Relaxed structures from a DFT study of an ordered monolayer of the phosphonic acid C10H6F17O3P (R-PO(OH)2 → RPO3H* + H*, R = 1H,1H,2H,2H-perfluorodecyl, H* on a surface anion) on bare α-Al2O3(0001)

They can include metastable forms, forms that only their symmetry keeps from distorting, and reference structures, such as a clean host or a free molecule. Many lattices were held, and may come from another functional. Learned potentials proposed many of the starting structures, and made any amorphous part.

A slab (24 Al, 20 C, 34 F, 12 H, 42 O and 2 P atoms), relaxed in rev-vdW-DF2 with the first 15 atoms held:
134
Lattice="1.7966 12.4468 0 -4.4914 1.5559 0 0 0 42" pbc="T T F"
Al -4.49 1.556 1
Al -0.897 4.668 1
Al -1.796 9.335 1
O -1.574 0.59 1.137
O -3.192 2.625 1.137
O -0.621 3.009 1.137
O -2.472 5.258 1.137
O 0.401 5.737 1.137
O -1.519 7.677 1.137
O 1.121 8.369 1.137
O -0.498 10.404 1.137
O -2.417 12.344 1.137
Al -3.592 4.149 2.002
Al 0.001 7.261 2.002
Al -0.897 11.929 2.002
Al -1.799 2.075 2.293
Al -2.692 6.746 2.3
Al 0.9 9.85 2.305
O -0.227 1.628 3.291
O -2.196 3.665 3.295
O -3.883 5.6 3.294
O -1.108 6.289 3.301
O -3.083 8.335 3.311
O -0.27 8.712 3.301
O -2.011 10.954 3.311
O 0.493 11.449 3.294
O -1.183 13.381 3.3
Al -0.905 4.669 4.179
Al -1.771 9.338 4.217
Al 1.784 12.444 4.151
Al -3.608 4.159 4.622
Al 0.028 7.256 4.635
Al -0.911 11.922 4.661
O -1.388 0.498 5.514
O -3.411 2.532 5.471
O -0.622 3.22 5.527
O -2.301 5.151 5.472
O 0.236 5.588 5.513
O -1.488 7.911 5.482
O -3.17 9.803 5.536
O -0.673 10.299 5.532
O -2.459 12.553 5.492
Al -1.855 2.109 6.42
Al -2.623 6.782 6.359
Al 0.891 9.802 6.482
Al -4.478 1.554 6.707
Al -0.941 4.634 6.787
Al -1.799 9.377 6.893
O -2.955 1.14 7.571
O -2.062 3.529 7.642
O -1.326 6.2 7.558
O -0.35 1.58 7.726
O -2.98 8.172 7.687
O -0.268 8.886 7.723
O -2.156 10.948 7.726
O 0.578 11.37 7.697
O 0.55 4.102 7.889
Al -0.064 7.224 8.19
H -1.003 1.407 8.451
H -3.595 6.374 8.465
H 1.062 10.998 8.494
Al -1.04 12.118 8.518
Al -3.361 4.01 8.68
O -2.331 12.669 9.784
O 0.193 12.643 9.886
O -2.485 5.152 9.972
O -0.286 6.637 9.953
O -3.794 2.836 10.074
P 1.654 12.456 10.373
H -3.218 7.696 10.615
P -1.584 6.151 10.679
O -2.4 7.433 11.126
H -0.413 4.521 11.864
H 0.225 10.522 11.924
C -0.981 5.408 12.199
H -2.574 11.602 12.185
C 1.625 12.204 12.153
H -3.646 1.476 12.545
C 1.147 10.777 12.474
H -0.83 0.518 12.602
H -2.945 4.537 12.637
H -0.269 6.098 12.678
C -2.096 4.996 13.17
F -1.287 2.791 13.419
H -2.465 5.863 13.738
F -0.41 8.614 13.768
C 0.85 10.643 13.952
C -1.554 3.954 14.133
F -2.714 10.024 14.067
F -0.29 11.357 14.261
C 0.661 9.167 14.434
F -3.702 3.22 14.745
F -0.358 4.381 14.673
F -2.616 12.74 14.696
C -2.514 3.604 15.31
F -1.891 1.333 15.56
F -3.426 8.231 15.817
F -2.7 4.755 16.024
C 0.431 8.994 15.973
F -1.066 7.14 16.132
C -2.047 2.473 16.29
F -0.669 9.719 16.322
C 0.204 7.513 16.46
F -2.977 11.051 16.633
F -0.847 2.852 16.819
F -4.237 1.839 16.97
C -3.022 2.172 17.487
F -0.611 12.322 17.675
F 0.426 4.996 17.956
C 0.431 7.363 18.014
F -3.129 3.306 18.239
F -2.716 8.946 18.237
C -2.56 1 18.43
F -1.484 5.999 18.47
C -0.131 6.041 18.636
F -0.141 8.427 18.646
F -1.364 1.358 18.982
F 1.546 11.18 19.074
C -1.747 13.111 19.608
F -1.099 10.822 19.807
F 0.041 3.468 20.168
C 0.165 5.872 20.169
F -3.704 1.783 20.373
F -2.98 7.415 20.375
C -1.275 11.952 20.549
F -1.761 4.561 20.788
C -0.411 4.565 20.812
F -0.368 6.927 20.848
F -0.096 12.312 21.136
F 1.06 9.572 21.241
C -2.248 11.569 21.715
F -0.003 4.513 22.1
F -1.672 10.567 22.42
F -2.457 12.613 22.544

A slab (24 Al, 20 C, 34 F, 12 H, 42 O and 2 P atoms), relaxed in rev-vdW-DF2 with the first 15 atoms held:
134
Lattice="1.7966 12.4468 0 -4.4914 1.5559 0 0 0 42" pbc="T T F"
Al -4.49 1.556 1
Al -0.897 4.668 1
Al -1.796 9.335 1
O -1.574 0.59 1.137
O -3.192 2.625 1.137
O -0.621 3.009 1.137
O -2.472 5.258 1.137
O 0.401 5.737 1.137
O -1.519 7.677 1.137
O 1.121 8.369 1.137
O -0.498 10.404 1.137
O -2.417 12.344 1.137
Al -3.592 4.149 2.002
Al 0.001 7.261 2.002
Al -0.897 11.929 2.002
Al -1.798 2.074 2.296
Al -2.693 6.751 2.294
Al 0.901 9.849 2.306
O -0.225 1.625 3.31
O -2.198 3.661 3.298
O -3.89 5.59 3.297
O -1.119 6.291 3.281
O -3.085 8.339 3.297
O -0.27 8.717 3.293
O -2.003 10.959 3.312
O 0.497 11.451 3.3
O -1.175 13.387 3.311
Al -0.914 4.685 4.15
Al -1.771 9.333 4.217
Al 1.79 12.433 4.164
Al -3.621 4.163 4.63
Al 0.036 7.271 4.633
Al -0.906 11.908 4.668
O -1.381 0.492 5.531
O -3.403 2.557 5.519
O -2.304 5.137 5.474
O 0.234 5.59 5.453
O -1.484 7.908 5.458
O -3.153 9.819 5.512
O -0.65 10.292 5.541
O -2.441 12.568 5.503
O -0.648 3.213 5.568
Al -1.857 2.069 6.422
Al -2.632 6.794 6.369
Al 0.914 9.785 6.499
Al -4.474 1.565 6.737
Al -0.925 4.695 6.722
Al -1.759 9.368 6.896
O -1.296 6.224 7.518
O -2.955 1.156 7.601
O -2.955 8.203 7.616
O -3.853 5.757 7.713
O -0.24 8.851 7.749
O -2.127 10.952 7.714
O 0.593 11.367 7.711
O -0.4 1.628 7.778
O -2.121 3.619 7.786
Al -0.022 7.171 8.241
H -3.59 6.452 8.372
H -0.983 1.286 8.515
H 1.06 10.982 8.511
Al -1.043 12.118 8.548
H -1.548 3.359 8.567
Al -3.609 4.235 8.941
O -0.054 6.201 9.82
O -2.341 12.599 9.838
O -0.506 3.597 9.905
O 0.239 12.671 9.853
O -2.416 5.181 10.008
O -3.696 2.72 10.072
P -0.929 5.029 10.364
P 1.678 12.413 10.398
C -0.745 5.165 12.15
H -1.676 7.153 12.108
C 1.548 12.238 12.184
H 0.092 7.174 12.288
H -1.411 1.633 12.398
H 0.221 4.722 12.443
H 0.75 11.499 12.374
H -1.543 4.566 12.618
C -0.823 6.64 12.583
H -2.003 13.36 12.561
H -4.172 3.36 12.744
C -0.543 1.132 12.86
F -2.025 8.875 14.043
C -1 6.742 14.084
F 0.181 8.812 14.206
C -0.836 0.951 14.342
F -2.211 6.182 14.438
F -0.265 12.779 14.516
F -1.94 3.02 14.603
C -0.977 8.209 14.628
F -0.022 6.02 14.727
F 0.271 3.005 14.75
F -4.391 1.689 14.927
C -0.865 2.321 15.096
C -1.065 8.338 16.19
F -2.062 10.51 16.166
F 0.131 10.397 16.444
F -2.208 7.722 16.607
C -0.934 2.285 16.66
F 0.004 7.675 16.715
F -1.729 4.54 16.764
C -1.059 9.805 16.759
F -2.106 1.697 17.034
F 0.104 1.526 17.112
F 0.426 4.189 17.109
C -0.824 3.701 17.34
C -1.231 9.863 18.325
F -1.913 12.151 18.266
F -2.459 9.372 18.664
F 0.191 11.726 18.813
C -1.091 3.688 18.895
F -0.279 9.067 18.882
C -1.098 11.298 18.948
F -1.057 6.06 19.014
F -2.438 3.636 19.089
F -0.529 2.576 19.45
F -3.671 6.552 19.521
C -0.537 4.959 19.634
F -3.137 1.31 20.519
C -1.482 11.364 20.473
F -2.838 11.339 20.591
F -0.974 10.287 21.137
C -0.877 5.028 21.164
C -0.977 12.65 21.206
F -2.226 5.069 21.336
F -0.664 7.421 21.322
F 0.364 12.641 21.352
F -0.397 3.909 21.783
C -0.275 6.269 21.908
F -3.417 7.782 21.928
F -1.54 12.697 22.435
F -0.724 6.256 23.184

A slab (24 Al, 20 C, 34 F, 12 H, 42 O and 2 P atoms), relaxed in rev-vdW-DF2 with the first 15 atoms held:
134
Lattice="1.7966 12.4468 0 -4.4914 1.5559 0 0 0 42" pbc="T T F"
Al -4.49 1.556 1
Al -0.897 4.668 1
Al -1.796 9.335 1
O -1.574 0.59 1.137
O -3.192 2.625 1.137
O -0.621 3.009 1.137
O -2.472 5.258 1.137
O 0.401 5.737 1.137
O -1.519 7.677 1.137
O 1.121 8.369 1.137
O -0.498 10.404 1.137
O -2.417 12.344 1.137
Al -3.592 4.149 2.002
Al 0.001 7.261 2.002
Al -0.897 11.929 2.002
Al -1.794 2.075 2.294
Al -2.697 6.745 2.296
Al 0.9 9.851 2.309
O -0.217 1.611 3.29
O -2.201 3.66 3.282
O -3.888 5.599 3.274
O -1.121 6.305 3.291
O -3.087 8.343 3.303
O -0.283 8.717 3.31
O -2.005 10.956 3.318
O 0.505 11.446 3.321
O -1.167 13.38 3.312
Al -4.477 1.564 4.196
Al -0.909 4.671 4.152
Al -1.796 9.331 4.204
Al -3.602 4.153 4.617
Al -0.01 7.256 4.642
Al -0.873 11.925 4.65
O -2.295 5.143 5.443
O -3.414 2.531 5.523
O -0.639 3.185 5.465
O 0.225 5.61 5.45
O -3.208 9.829 5.52
O -2.401 12.571 5.494
O -1.365 0.495 5.552
O -1.513 7.914 5.555
O -0.673 10.275 5.558
Al -1.848 2.094 6.428
Al 0.958 9.895 6.409
Al -2.716 6.73 6.473
Al -0.892 4.628 6.701
Al -1.87 9.316 6.831
Al -2.675 13.983 6.841
O -2.906 1.096 7.644
O -1.976 3.507 7.615
O 0.598 4.247 7.614
O -1.344 6.142 7.553
O -2.987 8.216 7.707
O -2.224 10.864 7.667
O 0.624 11.308 7.694
O -0.211 1.58 7.887
O -0.338 8.776 7.947
Al -0.952 11.914 8.248
Al -3.312 4.335 8.285
Al -0.076 6.981 8.333
H 0.064 9.423 8.569
H -0.771 1.459 8.713
O -2.738 4.975 9.952
O -0.553 6.523 10.041
O -1.027 11.944 10.056
O -1.02 1.257 10.336
H -0.116 0.746 10.623
H 0.268 3.997 10.565
P -1.452 5.448 10.688
P -0.589 13.148 10.929
O -3.382 1.827 11.042
O -0.578 4.195 11.065
H -2.975 6.591 12.119
C -2.019 6.071 12.277
H -1 7.987 12.477
H 0.623 11.791 12.497
C -0.153 12.57 12.585
H -0.593 1.81 12.858
H -2.237 5.181 12.894
H 0.005 6.604 12.962
C -1.02 7.003 12.974
H -1.043 12.125 13.06
C -1.443 1.336 13.377
H -2.243 2.086 13.46
C -1.412 7.181 14.431
F -2.779 7.374 14.534
F -1.237 9.537 14.586
F -4.417 1.64 14.719
C -0.981 0.981 14.773
F 0.615 8.364 14.818
F -3.896 4.312 14.926
F -1.118 6.037 15.139
C -0.717 8.389 15.129
F -1.518 3.172 15.458
F -0.19 12.82 15.492
C -0.517 2.246 15.561
C -0.857 8.401 16.698
F 0.427 10.414 16.794
F -2.089 7.928 17.042
F -1.787 10.553 16.974
C -0.188 2.052 17.078
F -3.859 2.529 17.221
F -0.005 4.45 17.201
F 0.079 7.554 17.202
C -0.687 9.829 17.327
F -2.652 4.811 17.433
F -1.356 1.79 17.729
C -3.979 4.863 17.737
C -0.548 9.848 18.888
F -1.18 12.173 18.875
F 0.533 9.103 19.247
C 0.348 3.371 19.296
F 0.93 11.676 19.297
F -1.669 9.275 19.421
F 0.599 5.732 19.475
C -0.361 11.286 19.504
F -0.975 3.509 19.59
F -2.061 6.064 19.691
F -3.697 3.743 19.812
C -3.39 6.125 19.984
C -0.665 11.352 21.042
F -2.201 1.292 21.066
F -2.015 11.366 21.219
C -3.539 6.169 21.543
F -0.156 10.25 21.667
F -3.296 8.557 21.785
C -0.083 12.619 21.754
F -0.367 4.692 21.873
F 1.26 12.544 21.865
F -1.488 7.34 22.027
F -3.026 5.024 22.078
C -2.82 7.378 22.235
F -0.612 12.703 22.995
F -3.05 7.297 23.567

A slab (16 Al, 10 C, 17 F, 6 H, 27 O and 1 P atoms), relaxed in rev-vdW-DF2 with the first 10 atoms held:
77
Lattice="2.6948 7.7793 0 -4.4914 1.5559 0 0 0 42" pbc="T T F"
Al -4.49 1.556 1
Al -0.897 4.668 1
O -1.574 0.59 1.137
O -3.192 2.625 1.137
O -0.621 3.009 1.137
O -2.472 5.258 1.137
O 0.401 5.737 1.137
O -1.519 7.677 1.137
Al -3.592 4.149 2.002
Al 0.001 7.261 2.002
Al -1.796 2.076 2.297
Al -2.692 6.743 2.3
O -0.217 1.621 3.295
O -2.192 3.665 3.292
O 0.617 4.05 3.295
O -1.11 6.296 3.304
O 1.401 6.782 3.301
O -0.281 8.713 3.314
Al -0.01 0.005 4.184
Al -0.894 4.666 4.186
Al -3.586 4.144 4.619
Al 0.008 7.276 4.652
O -1.361 0.478 5.53
O -3.373 2.513 5.495
O -0.598 3.223 5.492
O -2.269 5.142 5.46
O 0.227 5.65 5.521
O -1.544 7.887 5.528
Al -1.788 2.112 6.431
Al -2.71 6.674 6.388
Al -4.398 1.535 6.785
Al -0.872 4.69 6.823
O -2.035 3.586 7.621
O -1.337 6.283 7.64
H -0.592 6.927 7.623
O -2.883 1.094 7.658
O -0.382 1.546 7.728
O 0.668 4.267 7.653
O 1.538 6.866 7.921
Al -3.533 4.21 8.259
H 1.967 6.258 8.564
Al -1.613 0.766 8.894
O -3.623 3.892 10.01
O 2.292 7.906 10.167
O -2.369 1.673 10.261
P -3.643 2.454 10.619
H -1.567 3.562 12.112
H -2.858 4.761 12.271
C -3.566 2.717 12.401
C -2.499 3.796 12.653
H -0.059 1.48 12.776
H -3.311 1.757 12.882
F -0.022 4.911 13.669
F -1.762 6.279 13.714
C -2.142 3.959 14.114
C -1.193 5.191 14.327
F -1.496 2.828 14.581
F -3.266 4.116 14.888
F 1.209 6.627 15.279
F -0.569 7.936 15.428
C -0.878 5.588 15.807
C 0.055 6.848 15.971
F -0.289 4.523 16.421
F -2.059 5.852 16.432
F -0.462 0.801 16.776
F -2.356 1.802 17.343
C 0.417 7.189 17.467
C -1.512 0.774 17.647
F 1.195 6.187 17.963
F -0.73 7.241 18.196
F 0.505 2.793 18.423
C -0.961 1.015 19.097
F -4.425 1.71 19.335
F -1.411 3.372 19.337
C -0.416 2.46 19.352
F -1.945 0.78 20.012
F 0.168 2.485 20.573

A slab (40 Al, 20 C, 34 F, 12 H, 66 O and 2 P atoms), relaxed in rev-vdW-DF2 with the first 25 atoms held:
174
Lattice="-9.881 7.7793 0 -2.6948 -7.7793 0 0 0 42" pbc="T T F"
Al -2.694 -7.779 1
Al -3.592 -3.111 1
Al -8.084 -1.556 1
Al -4.49 1.556 1
Al -8.982 3.112 1
O -5.887 -5.154 1.137
O -3.316 -4.77 1.137
O -7.807 -3.214 1.137
O -5.167 -2.522 1.137
O -2.294 -2.043 1.137
O -9.658 -0.966 1.137
O -6.786 -0.487 1.137
O -4.214 -0.102 1.137
O -1.574 0.59 1.137
O -11.277 1.069 1.137
O -8.705 1.453 1.137
O -6.065 2.146 1.137
O -10.557 3.702 1.137
O -7.684 4.181 1.137
O -9.604 6.121 1.137
Al -1.796 -5.186 2.002
Al -6.287 -3.63 2.002
Al -2.694 -0.518 2.002
Al -7.185 1.038 2.002
Al -8.084 5.705 2.002
Al -4.491 -5.706 2.299
Al -5.389 -1.033 2.298
Al -9.882 0.523 2.296
Al -6.287 3.63 2.3
Al -10.775 5.179 2.303
O -2.919 -6.151 3.289
O -4.887 -4.103 3.324
O -2.081 -3.736 3.337
O -6.555 -2.175 3.299
O -3.818 -1.507 3.322
O -1.306 -1.027 3.28
O -11.064 -0.629 3.267
O -8.307 0.09 3.269
O -5.779 0.574 3.291
O -2.985 0.93 3.289
O -10.276 2.125 3.31
O -7.466 2.504 3.315
O -4.702 3.181 3.299
O -9.187 4.718 3.31
O -6.686 5.212 3.294
Al -8.093 -1.528 4.145
Al -9.871 7.761 4.141
Al -3.596 -3.127 4.242
Al -4.489 1.564 4.193
Al -8.986 3.112 4.221
Al -6.273 -3.615 4.642
Al -2.716 -0.557 4.612
Al -7.193 1.082 4.626
Al -11.671 2.591 4.656
Al -8.069 5.69 4.652
O -9.462 -1.061 5.43
O -6.991 -0.565 5.4
O -1.381 0.411 5.395
O -11.45 0.947 5.444
O -7.799 -2.984 5.457
O -4.208 0.107 5.499
O -8.681 1.706 5.539
O -5.877 2.061 5.531
O -3.359 2.529 5.504
O -9.604 6.28 5.457
O -3.361 -4.551 5.553
O -4.958 -2.624 5.623
O -2.533 -2.168 5.571
O -10.357 3.623 5.555
O -7.868 4.051 5.605
Al -4.475 -5.856 6.279
Al -5.492 -0.96 6.321
Al -0.948 -2.588 6.42
Al -6.212 3.689 6.427
Al -9.862 0.541 6.488
Al -8.15 -1.558 6.724
Al -9.809 7.715 6.716
Al -4.475 1.58 6.845
Al -8.955 3.099 6.881
Al -3.559 -3.117 6.955
O -3.153 -6.262 7.5
O -6.531 -1.905 7.537
O -1.081 -1.174 7.553
O -10.991 -0.419 7.558
O -8.466 -0.026 7.563
O -2.907 1.194 7.633
O -6.567 5.091 7.643
O -5.563 0.4 7.657
O -10.11 2.025 7.677
O -4.897 3.127 7.684
O -2.029 -3.687 7.771
O -7.456 2.472 8.008
O -9.157 4.652 7.998
O -4.853 -3.973 8.123
O -3.702 -1.506 8.073
Al -11.705 2.358 8.273
Al -6.596 -3.409 8.387
Al -2.319 -0.29 8.371
Al -7.131 0.657 8.389
H -4.631 -4.85 8.51
H -4.545 -1.314 8.539
H -7.087 3.155 8.609
H -9.914 4.623 8.625
Al -7.867 6.034 8.615
O -1.554 0.105 9.941
O -11.944 1.503 9.875
O -9.175 6.659 9.915
O -7.037 -2.785 10.009
O -9.333 -1.594 10.008
O -7.184 -0.177 9.991
P -2.723 -7.621 10.331
P -7.866 -1.518 10.423
F -6.859 3.677 11.635
C -2.705 -7.49 12.148
F -1.575 -2.231 12.106
C -7.784 -1.517 12.226
H -2.192 0.403 12.252
H -2.375 -6.463 12.366
H -7.207 -3.608 12.48
H -6.799 -1.098 12.491
H -11.803 -0.389 12.524
H -8.544 -0.811 12.591
C -7.914 -2.883 12.912
C -1.348 0.047 12.862
F -8.4 1.799 12.905
C -6.607 4.273 12.858
F -3.944 -1.202 13.119
F -7.586 5.223 13.056
C -1.578 -1.407 13.214
F -3.695 -3.805 13.33
F -5.841 2.199 13.745
H -1.362 0.597 13.815
H -7.655 -2.758 13.973
C -2.936 -1.624 13.951
C -6.78 3.179 13.965
F -10.447 5.932 14.045
C -8.173 2.477 14.071
F -9.143 3.422 14.227
C -3.279 -3.083 14.417
F -10.453 0.849 14.384
F -5.782 -4.89 14.682
F -2.168 -3.677 14.934
F -7.608 0.315 14.944
F -5.427 -2.306 15.14
F -2.937 -0.817 15.063
F -6.505 3.778 15.168
C -8.308 1.449 15.263
C -4.402 -3.134 15.518
C -9.799 1.058 15.566
F -9.71 -1.323 15.651
F -3.962 -5.467 15.813
C -4.993 -4.573 15.752
F -12.321 -0.042 16.174
F -4.643 1.394 16.2
F -10.395 2.093 16.225
C -9.947 -0.236 16.442
F -7.784 1.973 16.405
F -9.18 5.098 16.578
F -3.88 -2.677 16.69
F -6.811 -3.735 17.033
C -5.849 -4.707 17.064
C -11.367 -0.384 17.091
C -3.843 1.68 17.266
F -9.019 -0.213 17.443
F -2.869 0.728 17.364
C -9.008 5.956 17.603
F -5.04 -4.5 18.143
F -11.454 0.463 18.155
F -10.155 6.009 18.317
F -8.016 5.498 18.402
C -4.736 1.563 18.547
F -5.739 2.466 18.527
F -5.272 0.32 18.572
F -4.005 1.74 19.669

A slab (40 Al, 20 C, 34 F, 12 H, 66 O and 2 P atoms), relaxed in rev-vdW-DF2 with the first 25 atoms held:
174
Lattice="-9.881 7.7793 0 -2.6948 -7.7793 0 0 0 42" pbc="T T F"
Al -2.694 -7.779 1
Al -3.592 -3.111 1
Al -8.084 -1.556 1
Al -4.49 1.556 1
Al -8.982 3.112 1
O -5.887 -5.154 1.137
O -3.316 -4.77 1.137
O -7.807 -3.214 1.137
O -5.167 -2.522 1.137
O -2.294 -2.043 1.137
O -9.658 -0.966 1.137
O -6.786 -0.487 1.137
O -4.214 -0.102 1.137
O -1.574 0.59 1.137
O -11.277 1.069 1.137
O -8.705 1.453 1.137
O -6.065 2.146 1.137
O -10.557 3.702 1.137
O -7.684 4.181 1.137
O -9.604 6.121 1.137
Al -1.796 -5.186 2.002
Al -6.287 -3.63 2.002
Al -2.694 -0.518 2.002
Al -7.185 1.038 2.002
Al -8.084 5.705 2.002
Al -4.486 -5.701 2.293
Al -5.388 -1.041 2.293
Al -9.879 0.515 2.308
Al -6.294 3.635 2.298
Al -10.777 5.186 2.303
O -2.913 -6.167 3.314
O -4.886 -4.097 3.285
O -2.083 -3.735 3.291
O -6.577 -2.166 3.319
O -3.802 -1.494 3.289
O -1.285 -0.988 3.318
O -11.056 -0.621 3.341
O -8.291 0.05 3.321
O -5.794 0.538 3.288
O -2.959 0.939 3.281
O -10.282 2.093 3.292
O -7.477 2.481 3.278
O -4.72 3.199 3.269
O -9.201 4.741 3.299
O -6.685 5.232 3.322
Al -4.502 1.571 4.112
Al -3.59 -3.107 4.189
Al -8.098 -1.56 4.236
Al -12.568 -0.003 4.242
Al -8.978 3.103 4.169
Al -1.807 -5.194 4.621
Al -6.308 -3.594 4.615
Al -2.65 -0.52 4.624
Al -7.185 1.02 4.646
Al -8.087 5.7 4.676
O -4.182 0.123 5.399
O -5.881 2.034 5.433
O -3.406 2.539 5.388
O -10.36 3.546 5.433
O -3.325 -4.565 5.487
O -4.983 -2.634 5.506
O -2.464 -2.144 5.5
O -8.705 1.61 5.495
O -7.848 4.046 5.476
O -7.787 -2.978 5.562
O -9.448 -1.042 5.574
O -6.963 -0.632 5.613
O -1.36 0.501 5.589
O -11.524 0.977 5.568
O -9.638 6.352 5.557
Al -4.594 -5.639 6.298
Al -5.263 -1.007 6.329
Al -9.97 0.537 6.409
Al -10.771 5.087 6.382
Al -6.292 3.641 6.516
Al -4.504 1.545 6.655
Al -3.571 -3.129 6.847
Al -8.929 3.053 6.764
Al -8.039 -1.599 6.913
Al -12.562 0.019 6.962
O -5.568 0.358 7.542
O -2.933 1.187 7.512
O -9.412 4.626 7.529
O -2.019 -3.534 7.61
O -4.016 -1.577 7.647
O -10.036 1.916 7.629
O -4.91 3.02 7.563
O -4.684 -4.302 7.658
O -10.984 -0.518 7.722
O -7.43 2.664 7.658
O -6.536 5.131 7.707
O -1.262 -0.901 7.965
O -2.774 -6.179 8.143
O -6.582 -2.275 8.062
O -8.155 -0.04 8.101
Al -2.986 -0.343 8.345
Al -8.133 5.559 8.277
Al -6.263 -4.076 8.394
Al -6.801 1.236 8.396
Al -11.279 2.835 8.432
H -3.642 -5.901 8.514
H -6.009 -1.639 8.54
H -8.979 0.026 8.632
H -1.014 -1.385 8.904
O -3.626 0.267 9.932
O -5.942 1.434 9.975
O -3.745 2.845 9.968
O -10.574 3.361 9.998
O -8.558 5.081 9.958
O -1.07 -1.884 10.202
P -4.441 1.514 10.387
P -9.999 4.738 10.484
H -2.231 1.603 12.034
H -8.809 6.537 11.957
C -4.432 1.502 12.184
C -9.733 4.578 12.261
H -9.027 3.746 12.411
H -4.855 0.535 12.499
H -5.136 2.28 12.52
F -5.745 -3.679 12.57
C -3.025 1.703 12.79
H -10.678 4.308 12.754
C -9.169 5.913 12.79
F -9.417 -0.219 12.884
F -3.217 -4.744 13.2
F -7.042 4.901 13.178
H -9.941 6.49 13.315
C -5.578 -4.722 13.46
H -2.831 0.943 13.562
C -7.996 5.736 13.728
F -3.618 -2.23 13.787
C -9.998 -0.679 14.044
C -4.191 -4.526 14.143
F -7.086 0.589 14.259
F -6.553 -4.579 14.426
F -10.974 0.21 14.413
C -3.936 -3.114 14.787
F -8.037 -1.722 14.918
F -8.388 5.162 14.925
F -8.867 1.708 14.965
F -4.061 -5.483 15.117
F -1.563 -1.13 15.233
C -8.899 -0.692 15.154
C -8.059 0.64 15.223
F -1.703 -3.774 15.307
F -5.071 -2.682 15.403
F -6.579 2.955 15.749
C -2.771 -3.106 15.838
F -5.111 1.312 16.052
C -2.303 -1.665 16.255
F -9.502 -0.89 16.364
F -3.401 -0.88 16.446
C -7.375 0.867 16.617
C -6.216 1.927 16.57
F -12.181 -0.277 16.9
F -3.192 -3.756 16.962
F -7.337 -3.356 17.135
F -6.854 -0.318 17.051
F -1.471 0.744 17.534
F -8.328 1.282 17.501
F -10.431 5.1 17.524
C -1.44 -1.646 17.568
F -3.454 2.657 17.686
C -0.644 -0.315 17.778
C -5.847 2.526 17.967
C -4.544 3.39 17.998
F -6.865 3.33 18.388
F -2.274 -1.823 18.634
F -5.687 1.499 18.855
F -7.082 -3.898 19.249
C -0.051 -0.128 19.214
F -11.802 0.943 19.203
F -9.224 6.559 19.581
F -1.027 0.09 20.12
